Relaxed surfaces of BeTe (F-43m)

Miller indices refer to the conventional cell with roughly a = 5.6 Å. A slab's termination, or an adsorbate's site, needn't be the most stable one. Unless it was free, the lattice is the bulk crystal's, which may come from another functional.

A (110) slab with H added as an adsorbate (10 Be, 1 H and 10 Te atoms, net moment 1 μB), relaxed in r2SCAN with the first 12 atoms held:
21
Lattice="4.0011 5.6583 0 -4.0011 5.6583 0 0 0 22.2621" pbc="T T F"
Te -2.001 7.074 5.74
Te 2.001 7.074 5.74
Be 0 0.297 6.357
Be 0 5.955 6.357
Be -2.001 8.38 7.826
Be 2.001 8.38 7.826
Te 0 4.138 7.884
Te 0 9.796 7.884
Be 0 5.568 9.881
Te -2.001 6.995 9.881
Te 2.001 6.995 9.881
Be 0 11.226 9.881
Te 0.009 4.122 11.867
Be 1.989 8.405 11.917
Te -0.011 9.847 11.875
Be -1.959 8.351 11.967
Be -0.041 5.933 13.422
Te 2.095 6.859 13.777
Be -3.733 5.484 14.029
Te -1.941 7.123 14.053
H 0.202 10.245 15.038

A (110) slab with H added as an adsorbate (10 Be, 1 H and 10 Te atoms, net moment 1 μB), relaxed in r2SCAN with the first 12 atoms held:
21
Lattice="4.0011 5.6583 0 -4.0011 5.6583 0 0 0 22.2621" pbc="T T F"
Te -2.001 7.074 5.74
Te 2.001 7.074 5.74
Be 0 0.297 6.357
Be 0 5.955 6.357
Be -2.001 8.38 7.826
Be 2.001 8.38 7.826
Te 0 4.138 7.884
Te 0 9.796 7.884
Be 0 5.568 9.881
Te -2.001 6.995 9.881
Te 2.001 6.995 9.881
Be 0 11.226 9.881
Te -0.001 4.147 11.889
Be -2.003 8.38 11.921
Be 2.001 8.375 11.944
Te 0.001 9.796 11.865
Be 0.016 5.963 13.427
Be -0.04 0.213 13.489
Te -1.999 7.081 14.022
Te 2.001 7.087 14.043
H -0.965 9.132 14.739

A (110) slab (10 Be and 10 Te atoms), relaxed in HSE06+D4 with the first 12 atoms held:
20
Lattice="4.0011 5.6583 0 -4.0011 5.6583 0 0 0 22.2621" pbc="T T F"
Te -2.001 7.074 5.74
Te 2.001 7.074 5.74
Be 0 0.297 6.357
Be 0 5.955 6.357
Be -2.001 8.38 7.826
Be 2.001 8.38 7.826
Te 0 4.138 7.884
Te 0 9.796 7.884
Be 0 5.568 9.881
Te -2.001 6.995 9.881
Te 2.001 6.995 9.881
Be 0 11.226 9.881
Te 0 4.123 11.831
Te 0 9.781 11.831
Be -2.001 8.391 11.885
Be 2.001 8.391 11.885
Be 0 0.297 13.314
Be 0 5.955 13.314
Te -2.001 7.061 13.926
Te 2.001 7.061 13.926

A (110) slab with H added as an adsorbate (10 Be, 1 H and 10 Te atoms, net moment 1 μB), relaxed in HSE06+D4 with the first 12 atoms held:
21
Lattice="4.0011 5.6583 0 -4.0011 5.6583 0 0 0 22.2621" pbc="T T F"
Te -2.001 7.074 5.74
Te 2.001 7.074 5.74
Be 0 0.297 6.357
Be 0 5.955 6.357
Be -2.001 8.38 7.826
Be 2.001 8.38 7.826
Te 0 4.138 7.884
Te 0 9.796 7.884
Be 0 5.568 9.881
Te -2.001 6.995 9.881
Te 2.001 6.995 9.881
Be 0 11.226 9.881
Te 0.009 4.105 11.822
Be 1.985 8.433 11.85
Te -0.016 9.836 11.841
Be -1.962 8.364 11.91
Be -0.046 5.94 13.312
Te 2.106 6.827 13.651
Be -3.691 5.465 13.95
Te -1.93 7.116 13.969
H 0.2 10.278 14.996
